Relaxed structures from a DFT study of Zr in place of Hf at the 180° domain wall on (110) in polar orthorhombic (Pca21) Hf0.5Zr0.5O2

They can include metastable forms and reference structures, such as a clean host or a free molecule. Learned potentials proposed many of the starting structures, and made any amorphous part.

The defect with the wall at one place (Hf35O144Zr37), relaxed in r2SCAN+rVV10:
216
Lattice="10.1258 0 0 5.0629 7.2776 0 0.0004 -2.2373 32.5797" pbc="T T T"
O 2.205 2.004 0.044
O 7.267 2.004 0.044
Zr 7.656 3.931 0.728
Zr 12.719 3.931 0.728
Zr 2.403 0.143 0.841
Zr 7.466 0.143 0.841
O 4.567 2.889 1.031
O 9.63 2.889 1.031
O 6.294 5.619 1.023
O 11.357 5.619 1.023
O 8.836 5.657 1.118
O 13.899 5.657 1.118
O 3.733 0.571 2.464
O 8.796 0.571 2.464
O 6.974 3.264 2.526
O 12.037 3.264 2.526
O 1.193 0.599 2.637
O 6.256 0.599 2.637
Hf 5.019 6.084 2.754
Hf 10.082 6.084 2.754
Hf 5.042 2.304 2.907
Hf 10.105 2.303 2.907
O 4.416 4.245 3.406
O 9.479 4.245 3.406
O 6.91 5.748 3.757
O 11.973 5.748 3.757
Zr 2.5 0.445 4.336
Zr 7.562 0.445 4.336
Zr 7.574 3.957 4.454
Zr 12.637 3.957 4.454
O 3.78 2.113 4.633
O 8.843 2.113 4.633
O 6.298 2.229 4.715
O 11.361 2.229 4.715
O 9.417 6.65 4.667
O 14.48 6.65 4.667
O 3.777 4.302 6.127
O 8.84 4.302 6.127
O 1.808 -0.168 6.164
O 6.871 -0.168 6.164
O 6.291 4.423 6.202
O 11.354 4.423 6.202
Hf 5.04 2.583 6.385
Hf 10.103 2.583 6.385
Hf 5.024 6.088 6.515
Hf 10.087 6.088 6.515
O 4.385 0.774 7.035
O 9.448 0.774 7.035
O 6.93 2.276 7.383
O 11.994 2.276 7.383
Zr 7.56 4.227 7.938
Zr 12.623 4.228 7.938
Zr 2.47 0.455 8.088
Zr 7.532 0.455 8.088
O 8.788 5.937 8.199
O 13.851 5.937 8.198
O 4.452 3.227 8.303
O 9.515 3.227 8.303
O 6.236 5.959 8.386
O 11.298 5.959 8.386
O 1.206 0.879 9.72
O 6.269 0.879 9.72
O 3.757 0.927 9.82
O 8.82 0.927 9.82
O 7.078 3.588 9.795
O 12.14 3.588 9.795
Hf 9.969 6.401 9.994
Hf 15.032 6.4 9.994
Hf 5.107 2.602 10.122
Hf 10.17 2.602 10.122
O 4.735 4.526 10.745
O 9.798 4.526 10.744
O 7.912 6.122 10.882
O 12.975 6.122 10.882
Zr 2.459 0.769 11.565
Zr 7.522 0.769 11.565
Zr 7.709 4.26 11.675
Zr 12.772 4.26 11.675
O 0.483 -0.271 11.867
O 5.546 -0.271 11.867
O 3.819 2.458 11.859
O 8.881 2.458 11.859
O 6.34 2.495 11.951
O 11.403 2.495 11.952
O 6.376 4.689 13.293
O 11.438 4.688 13.293
O 3.139 0.103 13.363
O 8.202 0.103 13.363
O 8.918 4.716 13.475
O 13.98 4.716 13.474
Hf 5.094 2.925 13.586
Hf 10.157 2.925 13.588
Hf 5.067 -0.854 13.74
Hf 10.13 -0.855 13.741
O 5.702 1.085 14.239
O 10.765 1.085 14.239
O 3.212 2.582 14.599
O 8.274 2.582 14.599
Zr 7.61 4.565 15.169
Zr 12.672 4.565 15.169
Zr 2.534 0.802 15.293
Zr 7.597 0.802 15.293
O 1.267 -1.046 15.464
O 6.33 -1.047 15.464
O 5.763 3.482 15.496
O 10.825 3.482 15.497
O 3.813 -0.919 15.558
O 8.876 -0.918 15.557
O 6.331 1.135 16.966
O 11.394 1.138 16.968
O 8.305 3.963 16.981
O 13.366 3.966 16.979
O 3.815 1.254 17.078
O 8.879 1.255 17.078
Hf 5.08 -0.579 17.22
Hf 10.143 -0.579 17.218
Hf 5.079 2.931 17.342
Hf 10.142 2.932 17.347
O 5.758 4.879 17.836
O 10.819 4.879 17.838
O 3.24 -0.898 18.267
O 8.304 -0.899 18.266
Zr 2.549 1.068 18.808
Zr 7.615 1.066 18.807
Zr 7.61 4.589 18.925
Zr 12.673 4.59 18.927
O 5.768 -0.017 19.149
O 10.828 -0.017 19.148
O 6.341 2.747 19.054
O 11.397 2.747 19.07
O 3.816 2.874 19.172
O 8.885 2.873 19.183
O 3.256 0.486 20.624
O 8.313 0.482 20.625
O 6.343 4.926 20.598
O 11.4 4.916 20.599
O 8.886 5.042 20.715
O 13.942 5.049 20.715
Zr 5.088 3.197 20.851
Hf 10.147 3.204 20.851
Hf 5.087 -0.566 20.985
Hf 10.147 -0.561 20.984
O 5.775 1.384 21.478
O 10.832 1.393 21.47
O 3.233 2.893 21.904
O 8.31 2.891 21.899
Zr 7.619 4.854 22.444
Zr 12.678 4.854 22.445
Zr 2.553 1.095 22.566
Zr 7.624 1.096 22.569
O 1.28 -0.742 22.704
O 6.343 -0.744 22.706
O 3.828 -0.62 22.822
O 8.891 -0.618 22.824
O 5.779 3.772 22.791
O 10.829 3.771 22.783
O 6.347 1.425 24.24
O 11.409 1.425 24.24
O 3.829 1.553 24.348
O 8.892 1.553 24.349
O 8.317 4.267 24.26
O 13.382 4.268 24.26
Hf 5.089 -0.284 24.489
Hf 10.152 -0.285 24.491
Hf 5.091 3.226 24.625
Hf 10.154 3.228 24.621
O 5.77 5.183 25.108
O 10.833 5.183 25.105
O 3.247 -0.593 25.532
O 8.309 -0.593 25.532
Zr 2.56 1.364 26.08
Zr 7.624 1.364 26.081
Zr 7.624 4.884 26.197
Zr 12.687 4.883 26.197
O 6.346 3.045 26.342
O 11.409 3.045 26.34
O 5.772 0.288 26.425
O 10.835 0.288 26.425
O 3.829 3.157 26.453
O 8.891 3.158 26.452
O 3.256 0.764 27.913
O 8.319 0.764 27.914
O 6.348 5.216 27.865
O 11.411 5.216 27.864
O 8.896 5.348 27.948
O 13.959 5.348 27.948
Hf 5.081 3.506 28.126
Hf 10.144 3.505 28.124
Hf 5.098 -0.265 28.257
Hf 10.161 -0.266 28.258
O 5.745 1.703 28.772
O 10.809 1.704 28.772
O 8.258 3.201 29.126
O 13.321 3.201 29.126
Zr 7.624 5.151 29.682
Zr 12.686 5.151 29.682
Zr 2.588 1.38 29.832
Zr 7.651 1.38 29.832
O 1.332 -0.416 29.939
O 6.395 -0.416 29.939
O 5.668 4.153 30.046
O 10.73 4.153 30.046
O 3.882 -0.394 30.135
O 8.945 -0.394 30.135
O 3.849 1.805 31.464
O 8.912 1.805 31.464
O 8.099 4.511 31.54
O 13.162 4.511 31.54
O 6.36 1.852 31.563
O 11.423 1.852 31.563
Hf 5.212 0.049 31.739
Hf 10.275 0.049 31.739
Hf 5.009 3.529 31.866
Hf 10.072 3.529 31.865
O 0.312 -1.825 32.49
O 5.376 -1.826 32.49

The defect with the wall at one place (Hf35O144Zr37), relaxed in r2SCAN+rVV10:
216
Lattice="10.1258 0 0 5.0629 7.2776 0 0.0004 -2.2373 32.5797" pbc="T T T"
O 2.263 2.01 0.037
O 7.326 2.01 0.036
Zr 7.714 3.935 0.721
Zr 12.777 3.935 0.721
Zr 2.464 0.148 0.832
Zr 7.527 0.148 0.831
O 4.628 2.895 1.023
O 9.691 2.895 1.023
O 6.355 5.624 1.015
O 11.417 5.624 1.014
O 8.896 5.66 1.108
O 13.958 5.66 1.109
O 8.861 0.576 2.45
O 3.797 0.576 2.45
O 7.035 3.268 2.519
O 12.098 3.268 2.52
O 1.255 0.603 2.631
O 6.318 0.603 2.631
Hf 5.079 6.089 2.744
Hf 10.142 6.089 2.743
Hf 5.106 2.31 2.897
Hf 10.169 2.31 2.897
O 4.472 4.249 3.396
O 9.535 4.249 3.396
O 6.963 5.746 3.754
O 12.025 5.746 3.754
Zr 2.563 0.451 4.326
Zr 7.627 0.452 4.325
Zr 7.639 3.966 4.45
Zr 12.702 3.966 4.45
O 3.842 2.118 4.622
O 8.906 2.118 4.621
O 6.359 2.246 4.713
O 11.422 2.246 4.714
O 9.474 6.647 4.653
O 14.537 6.646 4.654
O 1.868 -0.15 6.138
O 6.934 -0.149 6.136
O 3.841 4.302 6.125
O 8.905 4.3 6.123
O 6.357 4.419 6.234
O 11.421 4.418 6.234
Hf 5.093 2.585 6.376
Hf 10.156 2.585 6.376
Hf 5.093 6.096 6.504
Hf 10.158 6.096 6.5
O 4.416 0.766 6.994
O 9.48 0.766 6.994
O 6.932 2.266 7.422
O 11.996 2.267 7.424
Zr 7.621 4.23 7.963
Zr 12.687 4.232 7.964
Zr 2.562 0.475 8.082
Zr 7.627 0.477 8.084
O 8.894 5.91 8.212
O 13.964 5.911 8.226
O 4.407 3.147 8.305
O 9.468 3.146 8.307
O 6.351 6.036 8.34
O 11.42 6.038 8.329
O 3.831 0.81 9.755
O 8.899 0.801 9.755
O 6.923 3.645 9.782
O 11.98 3.649 9.781
O 1.288 0.928 9.872
O 6.357 0.936 9.872
Hf 5.09 6.368 10.009
Zr 10.148 6.362 10.008
Hf 5.089 2.604 10.142
Hf 10.15 2.599 10.142
O 9.46 4.549 10.635
O 4.404 4.557 10.627
O 6.927 6.054 11.057
O 12.001 6.057 11.062
Zr 2.554 0.742 11.602
Zr 7.62 0.741 11.601
Zr 7.612 4.261 11.726
Zr 12.682 4.261 11.724
O 4.396 -0.341 11.949
O 9.47 -0.342 11.94
O 3.831 2.422 11.862
O 8.893 2.42 11.862
O 6.345 2.545 11.982
O 11.409 2.544 11.98
O 1.855 0.154 13.418
O 6.918 0.154 13.417
O 8.889 4.59 13.397
O 13.953 4.591 13.397
O 6.344 4.718 13.507
O 11.407 4.718 13.505
Hf 5.084 2.881 13.648
Hf 10.147 2.882 13.646
Hf 5.082 -0.885 13.781
Hf 10.145 -0.884 13.778
O 4.404 1.071 14.265
O 9.465 1.07 14.262
O 6.926 2.572 14.691
O 11.989 2.572 14.69
Zr 7.613 4.529 15.238
Zr 12.676 4.53 15.237
Zr 2.549 0.772 15.354
Zr 7.612 0.772 15.353
O 8.891 6.21 15.499
O 13.954 6.21 15.498
O 1.282 -0.955 15.61
O 6.345 -0.955 15.61
O 4.401 3.453 15.582
O 9.464 3.453 15.582
O 3.826 1.104 17.022
O 8.889 1.104 17.021
O 6.341 1.236 17.105
O 11.403 1.236 17.105
O 6.918 3.93 17.07
O 11.98 3.93 17.07
Hf 5.092 -0.606 17.282
Hf 10.155 -0.606 17.281
Hf 5.076 2.9 17.415
Hf 10.139 2.9 17.414
O 4.428 4.87 17.929
O 9.491 4.869 17.929
O 1.915 -0.91 18.284
O 6.978 -0.91 18.284
Zr 2.551 1.04 18.839
Zr 7.614 1.04 18.838
Zr 7.586 4.546 18.989
Zr 12.649 4.546 18.989
O 3.78 2.75 19.096
O 8.842 2.751 19.096
O 4.506 0.041 19.203
O 9.569 0.041 19.202
O 6.292 2.772 19.291
O 11.355 2.772 19.291
O 6.325 4.971 20.621
O 11.388 4.971 20.621
O 2.074 0.401 20.696
O 7.137 0.401 20.696
O 8.877 5.019 20.72
O 13.94 5.018 20.719
Hf 4.963 3.215 20.895
Hf 10.025 3.215 20.895
Hf 5.165 -0.583 21.021
Hf 10.227 -0.583 21.021
O 4.796 1.34 21.646
O 9.859 1.34 21.646
O 7.97 2.935 21.782
O 13.034 2.935 21.782
Zr 7.58 4.861 22.464
Zr 12.644 4.861 22.464
Zr 2.708 1.073 22.577
Zr 7.77 1.072 22.576
O 3.879 -0.73 22.759
O 8.942 -0.73 22.759
O 5.607 3.818 22.767
O 10.67 3.818 22.767
O 1.337 -0.691 22.854
O 6.4 -0.691 22.854
O 6.44 1.501 24.2
O 11.503 1.501 24.2
O 8.263 4.194 24.262
O 13.326 4.194 24.262
O 3.917 1.528 24.373
O 8.98 1.528 24.373
Hf 5.155 -0.263 24.489
Hf 10.218 -0.263 24.489
Hf 5.131 3.233 24.642
Hf 10.194 3.233 24.642
O 5.758 5.175 25.142
O 10.821 5.175 25.142
O 3.264 -0.6 25.493
O 8.327 -0.6 25.493
Zr 2.611 1.375 26.071
Zr 7.674 1.375 26.071
Zr 7.662 4.887 26.189
Zr 12.725 4.887 26.189
O 5.82 0.302 26.403
O 10.883 0.302 26.403
O 6.393 3.043 26.369
O 11.456 3.043 26.369
O 3.876 3.159 26.451
O 8.939 3.159 26.451
O 3.303 0.762 27.9
O 8.366 0.762 27.9
O 6.397 5.231 27.863
O 11.46 5.231 27.862
O 8.946 5.353 27.938
O 14.009 5.353 27.937
Hf 5.133 3.512 28.12
Hf 10.196 3.512 28.12
Hf 5.15 -0.261 28.25
Hf 10.213 -0.261 28.25
O 5.789 1.703 28.771
O 10.852 1.703 28.771
O 8.306 3.205 29.118
O 13.369 3.205 29.118
Zr 7.677 5.157 29.674
Zr 12.74 5.157 29.674
Zr 2.642 1.384 29.823
Zr 7.704 1.384 29.823
O 1.386 -0.411 29.934
O 6.449 -0.411 29.934
O 5.722 4.156 30.039
O 10.784 4.156 30.039
O 3.938 -0.39 30.122
O 9.001 -0.39 30.122
O 3.905 1.808 31.455
O 8.968 1.808 31.455
O 8.158 4.517 31.531
O 13.221 4.516 31.531
O 6.417 1.856 31.555
O 11.48 1.856 31.555
Hf 5.268 0.053 31.73
Hf 10.331 0.053 31.73
Hf 5.066 3.532 31.858
Hf 10.129 3.532 31.858
O 0.373 -1.822 32.481
O 5.436 -1.821 32.481

The defect with the wall at one place (Hf35O144Zr37), relaxed in r2SCAN+rVV10:
216
Lattice="10.1258 0 0 5.0629 7.2776 0 0.0004 -2.2373 32.5797" pbc="T T T"
O 2.203 2.005 0.045
O 7.267 2.005 0.044
Zr 7.656 3.931 0.727
Zr 12.719 3.931 0.727
Zr 2.403 0.143 0.84
Zr 7.466 0.143 0.84
O 4.567 2.889 1.031
O 9.629 2.889 1.031
O 6.294 5.619 1.022
O 11.357 5.619 1.022
O 8.837 5.657 1.117
O 13.9 5.657 1.117
O 3.733 0.571 2.463
O 8.796 0.572 2.463
O 6.974 3.264 2.525
O 12.037 3.264 2.525
O 1.193 0.599 2.636
O 6.256 0.599 2.636
Hf 5.019 6.085 2.753
Hf 10.082 6.085 2.753
Hf 5.043 2.304 2.906
Hf 10.105 2.304 2.906
O 4.416 4.245 3.405
O 9.479 4.245 3.405
O 6.91 5.748 3.756
O 11.973 5.748 3.756
Zr 2.5 0.446 4.335
Zr 7.562 0.446 4.335
Zr 7.574 3.958 4.453
Zr 12.637 3.958 4.453
O 3.78 2.114 4.632
O 8.843 2.114 4.632
O 6.298 2.229 4.715
O 11.361 2.229 4.715
O 9.417 6.651 4.667
O 14.48 6.651 4.667
O 3.777 4.302 6.126
O 8.839 4.302 6.126
O 1.808 -0.167 6.164
O 6.871 -0.168 6.164
O 6.291 4.423 6.201
O 11.354 4.423 6.201
Hf 5.04 2.583 6.384
Hf 10.103 2.583 6.384
Hf 5.024 6.088 6.514
Hf 10.087 6.088 6.514
O 4.385 0.774 7.035
O 9.448 0.774 7.034
O 6.931 2.276 7.382
O 11.994 2.276 7.382
Zr 7.56 4.228 7.937
Zr 12.622 4.228 7.937
Zr 2.469 0.455 8.087
Zr 7.532 0.455 8.087
O 8.788 5.937 8.198
O 13.851 5.937 8.197
O 4.452 3.228 8.303
O 9.515 3.228 8.303
O 6.235 5.959 8.386
O 11.298 5.959 8.386
O 1.206 0.88 9.719
O 6.269 0.88 9.718
O 3.757 0.928 9.82
O 8.82 0.928 9.819
O 7.079 3.587 9.795
O 12.143 3.587 9.795
Hf 9.969 6.401 9.994
Hf 15.032 6.401 9.993
Hf 5.107 2.604 10.122
Hf 10.171 2.603 10.122
O 4.739 4.528 10.746
O 9.802 4.527 10.745
O 7.911 6.121 10.881
O 12.974 6.121 10.88
Zr 2.46 0.769 11.564
Zr 7.522 0.77 11.563
Zr 7.71 4.259 11.676
Zr 12.772 4.26 11.676
O 0.484 -0.27 11.866
O 5.547 -0.271 11.867
O 3.819 2.459 11.859
O 8.882 2.458 11.859
O 6.341 2.494 11.953
O 11.404 2.494 11.953
O 6.375 4.685 13.293
O 11.439 4.688 13.295
O 3.142 0.105 13.363
O 8.201 0.105 13.361
O 8.918 4.715 13.475
O 13.98 4.714 13.475
Hf 5.095 2.924 13.588
Hf 10.158 2.924 13.588
Hf 5.067 -0.855 13.741
Hf 10.129 -0.855 13.738
O 5.701 1.084 14.242
O 10.764 1.083 14.241
O 3.211 2.581 14.601
O 8.273 2.581 14.598
Zr 7.612 4.561 15.171
Zr 12.672 4.563 15.171
Zr 2.534 0.8 15.293
Zr 7.594 0.801 15.294
O 1.272 -1.049 15.454
O 6.329 -1.048 15.468
O 8.87 -0.918 15.549
O 5.763 3.481 15.501
O 10.823 3.482 15.499
O 3.813 -0.92 15.559
O 6.329 1.135 16.971
O 11.398 1.145 16.971
O 8.304 3.962 16.985
O 13.372 3.966 16.984
O 3.815 1.252 17.081
O 8.872 1.26 17.081
Hf 5.079 -0.582 17.222
Zr 10.147 -0.588 17.222
Hf 5.081 2.925 17.35
Hf 10.142 2.93 17.35
O 5.764 4.869 17.848
O 10.819 4.876 17.841
O 3.237 -0.9 18.268
O 8.288 -0.898 18.274
Zr 2.552 1.067 18.812
Zr 7.611 1.066 18.812
Zr 7.616 4.585 18.934
Zr 12.673 4.584 18.932
O 6.338 2.743 19.073
O 11.401 2.745 19.073
O 5.76 -0.018 19.151
O 10.835 -0.017 19.16
O 3.824 2.869 19.185
O 8.888 2.87 19.187
O 3.251 0.478 20.629
O 8.314 0.478 20.628
O 6.341 4.914 20.602
O 11.403 4.915 20.602
O 8.888 5.041 20.719
O 13.95 5.04 20.718
Hf 5.086 3.205 20.854
Hf 10.149 3.204 20.855
Hf 5.085 -0.559 20.988
Hf 10.148 -0.56 20.991
O 5.771 1.393 21.472
O 10.833 1.393 21.475
O 3.251 2.89 21.902
O 8.314 2.89 21.903
Zr 7.618 4.854 22.445
Zr 12.681 4.854 22.445
Zr 2.556 1.099 22.568
Zr 7.619 1.099 22.567
O 1.28 -0.743 22.706
O 6.343 -0.743 22.705
O 3.827 -0.619 22.826
O 8.889 -0.62 22.826
O 5.774 3.767 22.784
O 10.837 3.767 22.785
O 6.347 1.425 24.24
O 11.41 1.425 24.241
O 8.318 4.266 24.26
O 13.381 4.266 24.259
O 3.829 1.553 24.35
O 8.892 1.552 24.35
Hf 5.088 -0.284 24.49
Hf 10.151 -0.284 24.491
Hf 5.091 3.227 24.621
Hf 10.154 3.227 24.622
O 5.771 5.182 25.105
O 10.834 5.182 25.105
O 3.247 -0.594 25.534
O 8.31 -0.594 25.534
Zr 2.56 1.364 26.081
Zr 7.623 1.364 26.081
Zr 7.624 4.883 26.197
Zr 12.687 4.883 26.197
O 6.345 3.044 26.34
O 11.408 3.044 26.34
O 5.772 0.286 26.425
O 10.835 0.286 26.425
O 3.828 3.157 26.453
O 8.891 3.157 26.453
O 3.256 0.764 27.913
O 8.319 0.764 27.913
O 6.348 5.215 27.864
O 11.41 5.215 27.864
O 8.896 5.348 27.948
O 13.958 5.348 27.948
Hf 5.081 3.505 28.124
Hf 10.144 3.505 28.124
Hf 5.098 -0.266 28.258
Hf 10.16 -0.267 28.258
O 5.746 1.703 28.772
O 10.809 1.703 28.772
O 8.258 3.201 29.127
O 13.321 3.201 29.126
Zr 7.623 5.151 29.682
Zr 12.685 5.151 29.682
Zr 2.588 1.38 29.832
Zr 7.651 1.38 29.832
O 1.331 -0.416 29.939
O 6.394 -0.416 29.939
O 5.667 4.152 30.045
O 10.73 4.152 30.045
O 3.882 -0.395 30.135
O 8.945 -0.395 30.134
O 3.849 1.805 31.464
O 8.911 1.805 31.464
O 8.1 4.511 31.539
O 13.163 4.511 31.539
O 6.36 1.852 31.562
O 11.423 1.852 31.562
Hf 5.211 0.048 31.738
Hf 10.274 0.048 31.739
Hf 5.009 3.528 31.864
Hf 10.072 3.528 31.864
O 0.314 -1.826 32.489
O 5.378 -1.826 32.489

The defect with the wall at one place (Hf35O144Zr37), relaxed in r2SCAN+rVV10:
216
Lattice="10.1258 0 0 5.0629 7.2776 0 0.0004 -2.2373 32.5797" pbc="T T T"
O 2.206 2.006 0.043
O 7.269 2.006 0.043
Zr 7.657 3.931 0.727
Zr 12.72 3.931 0.727
Zr 2.406 0.144 0.838
Zr 7.468 0.144 0.838
O 4.57 2.891 1.03
O 9.633 2.891 1.03
O 6.296 5.62 1.02
O 11.36 5.619 1.02
O 8.838 5.657 1.115
O 13.901 5.657 1.115
O 3.738 0.573 2.457
O 8.801 0.573 2.457
O 6.976 3.264 2.527
O 12.039 3.264 2.527
O 1.196 0.599 2.637
O 6.259 0.599 2.637
Hf 5.02 6.085 2.751
Hf 10.083 6.085 2.751
Hf 5.046 2.306 2.904
Hf 10.109 2.306 2.904
O 4.413 4.245 3.405
O 9.476 4.245 3.405
O 6.905 5.743 3.76
O 11.967 5.743 3.76
Zr 2.503 0.448 4.332
Zr 7.566 0.448 4.332
Zr 7.578 3.962 4.457
Zr 12.641 3.962 4.457
O 3.782 2.115 4.63
O 8.845 2.115 4.63
O 6.298 2.241 4.721
O 11.361 2.241 4.721
O 9.414 6.643 4.66
O 14.477 6.643 4.66
O 1.81 -0.156 6.144
O 6.872 -0.156 6.144
O 3.778 4.3 6.136
O 8.841 4.3 6.137
O 6.295 4.416 6.238
O 11.358 4.416 6.238
Hf 5.033 2.582 6.384
Hf 10.096 2.582 6.385
Hf 5.03 6.091 6.512
Hf 10.093 6.091 6.512
O 4.36 0.763 7.003
O 9.424 0.763 7.003
O 6.88 2.269 7.424
O 11.943 2.269 7.423
Zr 7.559 4.228 7.972
Zr 12.622 4.228 7.972
Zr 2.498 0.468 8.086
Zr 7.56 0.468 8.087
O 8.838 5.907 8.235
O 13.9 5.908 8.235
O 4.349 3.151 8.317
O 9.412 3.151 8.317
O 6.29 6.021 8.34
O 11.353 6.021 8.34
O 3.77 0.802 9.756
O 8.832 0.802 9.756
O 1.222 0.933 9.838
O 6.285 0.933 9.839
O 6.862 3.627 9.806
O 11.925 3.627 9.805
Hf 5.037 6.369 10.015
Hf 10.1 6.368 10.016
Hf 5.02 2.597 10.151
Hf 10.083 2.597 10.151
O 4.372 4.567 10.665
O 9.436 4.566 10.666
O 6.92 6.064 11.018
O 11.985 6.064 11.017
Zr 2.494 0.736 11.573
Zr 7.555 0.737 11.574
Zr 7.529 4.243 11.725
Zr 12.591 4.243 11.725
O 3.722 2.447 11.833
O 8.785 2.447 11.834
O 4.449 -0.263 11.938
O 9.509 -0.262 11.937
O 6.234 2.469 12.027
O 11.297 2.469 12.027
O 2.016 0.099 13.43
O 7.074 0.1 13.432
O 6.267 4.667 13.358
O 11.329 4.669 13.358
O 8.819 4.715 13.457
O 13.882 4.712 13.454
Hf 4.905 2.912 13.632
Hf 9.968 2.91 13.632
Hf 0.043 -0.886 13.755
Hf 5.104 -0.886 13.759
O 4.734 1.038 14.384
O 9.804 1.038 14.386
O 2.845 2.632 14.52
O 7.91 2.63 14.517
Zr 7.524 4.554 15.202
Zr 12.583 4.557 15.202
Zr 2.648 0.77 15.312
Zr 7.708 0.768 15.314
O 3.819 -1.033 15.498
O 8.875 -1.032 15.482
O 5.546 3.516 15.507
O 10.604 3.519 15.506
O 1.281 -0.998 15.582
O 6.338 -0.996 15.592
O 6.374 1.196 16.934
O 11.444 1.208 16.934
O 8.2 3.892 17.004
O 13.269 3.896 17.002
O 3.855 1.223 17.114
O 8.911 1.231 17.115
Hf 5.093 -0.568 17.227
Zr 10.163 -0.572 17.228
Hf 5.068 2.927 17.38
Hf 10.129 2.932 17.38
O 5.706 4.862 17.889
O 10.763 4.87 17.882
O 3.204 -0.909 18.237
O 8.258 -0.907 18.242
Zr 2.55 1.074 18.812
Zr 7.608 1.072 18.812
Zr 7.602 4.585 18.937
Zr 12.66 4.585 18.935
O 5.754 -0.005 19.138
O 10.828 -0.003 19.147
O 6.332 2.738 19.108
O 11.396 2.741 19.108
O 3.816 2.866 19.197
O 8.879 2.866 19.199
O 3.241 0.471 20.624
O 8.304 0.47 20.624
O 6.334 4.926 20.609
O 11.396 4.927 20.609
O 8.882 5.042 20.718
O 13.944 5.041 20.716
Hf 5.083 3.208 20.86
Hf 10.146 3.208 20.861
Hf 5.082 -0.558 20.988
Hf 10.145 -0.559 20.991
O 5.759 1.389 21.479
O 10.821 1.389 21.482
O 3.243 2.889 21.904
O 8.306 2.89 21.905
Zr 7.615 4.856 22.446
Zr 12.677 4.856 22.445
Zr 2.551 1.099 22.567
Zr 7.615 1.099 22.567
O 1.277 -0.743 22.709
O 6.34 -0.742 22.708
O 3.826 -0.618 22.822
O 8.889 -0.619 22.823
O 5.771 3.768 22.787
O 10.834 3.768 22.787
O 6.345 1.426 24.24
O 11.408 1.425 24.241
O 3.827 1.553 24.349
O 8.89 1.552 24.349
O 8.317 4.267 24.26
O 13.379 4.267 24.26
Hf 5.087 -0.283 24.49
Hf 10.15 -0.283 24.491
Hf 5.089 3.227 24.622
Hf 10.152 3.227 24.622
O 5.769 5.183 25.105
O 10.832 5.183 25.105
O 3.245 -0.593 25.532
O 8.308 -0.593 25.532
Zr 2.559 1.364 26.08
Zr 7.621 1.364 26.08
Zr 7.623 4.884 26.195
Zr 12.686 4.884 26.195
O 6.344 3.045 26.34
O 11.407 3.045 26.34
O 5.771 0.287 26.424
O 10.834 0.287 26.424
O 3.827 3.158 26.452
O 8.89 3.158 26.452
O 3.256 0.764 27.912
O 8.319 0.764 27.912
O 6.347 5.216 27.863
O 11.41 5.216 27.863
O 8.895 5.348 27.947
O 13.958 5.348 27.946
Hf 5.08 3.506 28.123
Hf 10.143 3.506 28.123
Hf 5.097 -0.266 28.256
Hf 10.16 -0.266 28.256
O 5.746 1.704 28.77
O 10.809 1.704 28.77
O 8.259 3.201 29.126
O 13.322 3.202 29.125
Zr 7.623 5.151 29.68
Zr 12.685 5.151 29.68
Zr 2.588 1.38 29.83
Zr 7.651 1.38 29.83
O 1.332 -0.415 29.937
O 6.394 -0.415 29.937
O 5.668 4.152 30.044
O 10.731 4.152 30.044
O 3.882 -0.394 30.133
O 8.945 -0.394 30.133
O 3.849 1.805 31.463
O 8.912 1.805 31.463
O 8.101 4.512 31.537
O 13.164 4.512 31.537
O 6.361 1.852 31.561
O 11.424 1.852 31.561
Hf 5.212 0.049 31.736
Hf 10.275 0.049 31.736
Hf 5.01 3.528 31.863
Hf 10.073 3.528 31.863
O 0.316 -1.826 32.487
O 5.379 -1.826 32.487
